Relaxed structures from a DFT study of the reaction H* + H* → H2(g) (recombinative desorption) at neighbouring atoms of two dimers in one row (Si-H and Si-H) on otherwise clean Si(001)-2×1, with one P atom as the first atom's partner in its dimer

They can include metastable forms and reference structures, such as a clean host or a free molecule. Learned potentials proposed many of the starting structures, and made any amorphous part.

A slab (H34PSi111, net moment 1 μB), relaxed in r2SCAN+rVV10 with the first 64 atoms held:
146
Lattice="15.3748 0 0 0 15.3748 0 0 0 22.5" pbc="T T F"
H 1.922 0.789 6
H 5.766 0.789 6
H 9.609 0.789 6
H 13.453 0.789 6
H 1.922 3.055 6
H 5.766 3.055 6
H 9.609 3.055 6
H 13.453 3.055 6
H 1.922 4.633 6
H 5.766 4.633 6
H 9.609 4.633 6
H 13.453 4.633 6
H 1.922 6.899 6
H 5.766 6.899 6
H 9.609 6.899 6
H 13.453 6.899 6
H 1.922 8.476 6
H 5.766 8.476 6
H 9.609 8.476 6
H 13.453 8.476 6
H 1.922 10.742 6
H 5.766 10.742 6
H 9.609 10.742 6
H 13.453 10.742 6
H 1.922 12.32 6
H 5.766 12.32 6
H 9.609 12.32 6
H 13.453 12.32 6
H 1.922 14.586 6
H 5.766 14.586 6
H 9.609 14.586 6
H 13.453 14.586 6
Si 1.922 1.922 6.968
Si 5.766 1.922 6.968
Si 9.609 1.922 6.968
Si 13.453 1.922 6.968
Si 1.922 5.766 6.968
Si 5.766 5.766 6.968
Si 9.609 5.766 6.968
Si 13.453 5.766 6.968
Si 1.922 9.609 6.968
Si 5.766 9.609 6.968
Si 9.609 9.609 6.968
Si 13.453 9.609 6.968
Si 1.922 13.453 6.968
Si 5.766 13.453 6.968
Si 9.609 13.453 6.968
Si 13.453 13.453 6.968
Si 0 1.922 8.327
Si 3.844 1.922 8.327
Si 7.687 1.922 8.327
Si 11.531 1.922 8.327
Si 0 5.766 8.327
Si 3.844 5.766 8.327
Si 7.687 5.766 8.327
Si 11.531 5.766 8.327
Si 0 9.609 8.327
Si 3.844 9.609 8.327
Si 7.687 9.609 8.327
Si 11.531 9.609 8.327
Si 0 13.453 8.327
Si 3.844 13.453 8.327
Si 7.687 13.453 8.327
Si 11.531 13.453 8.327
Si 3.904 0.002 9.679
Si 7.674 0 9.688
Si 15.352 0 9.688
Si 3.867 3.845 9.691
Si 7.627 3.844 9.685
Si 11.55 3.842 9.683
Si 15.311 3.846 9.685
Si 3.903 7.686 9.679
Si 7.657 7.687 9.673
Si 11.586 7.689 9.679
Si 15.361 7.687 9.681
Si 3.866 11.529 9.688
Si 7.635 11.531 9.685
Si 11.558 11.532 9.679
Si 15.312 11.529 9.684
Si 11.584 15.373 9.69
Si 1.95 0.001 10.938
Si 1.893 3.845 10.941
Si 9.585 3.832 10.94
Si 1.953 7.686 10.941
Si 9.62 7.691 10.922
Si 1.894 11.53 10.941
Si 9.599 11.533 10.936
Si 9.633 15.366 10.966
Si 5.79 0.009 11.133
Si 13.474 0 11.148
Si 13.421 3.848 11.147
Si 5.786 7.68 11.135
Si 13.482 7.689 11.127
Si 5.749 11.524 11.144
Si 13.427 11.529 11.147
Si 5.747 3.852 11.155
Si 9.576 5.765 12.226
Si 9.601 9.611 12.235
Si 1.923 1.922 12.266
Si 9.609 1.921 12.284
Si 1.924 5.765 12.271
Si 1.922 9.608 12.269
Si 9.64 13.434 12.28
Si 1.923 13.454 12.265
Si 13.454 5.783 12.548
Si 5.771 9.593 12.547
Si 13.452 9.593 12.547
Si 5.754 13.461 12.532
Si 5.769 1.923 12.556
Si 13.452 1.927 12.555
Si 5.787 5.777 12.57
Si 13.45 13.451 12.557
Si 11.385 5.896 13.737
Si 11.387 9.526 13.739
Si 3.737 1.818 13.803
Si 11.426 1.846 13.813
Si 0.109 2.03 13.802
Si 7.794 2.04 13.821
Si 0.107 5.661 13.808
Si 7.847 5.718 13.799
Si 3.744 5.877 13.805
Si 3.742 9.498 13.802
Si 7.825 9.6 13.761
Si 0.105 9.713 13.804
Si 0.108 13.345 13.799
Si 7.787 13.416 13.764
Si 11.424 13.491 13.81
Si 3.737 13.566 13.801
Si 0.993 -0.001 14.535
Si 8.715 0.031 14.542
Si 2.856 3.849 14.538
Si 0.995 7.688 14.542
Si 2.86 11.531 14.531
Si 10.516 3.874 14.562
Si 8.546 7.676 14.931
Si 10.828 11.493 14.913
Si 8.442 11.513 14.992
P 10.89 7.699 15.061
Si 8.3 3.877 15.236
Si 10.927 15.363 15.219
Si 3.217 0.004 15.264
Si 0.631 3.844 15.262
Si 3.218 7.689 15.266
Si 0.636 11.531 15.256
H 8.109 7.698 16.356
H 7.892 11.52 16.377
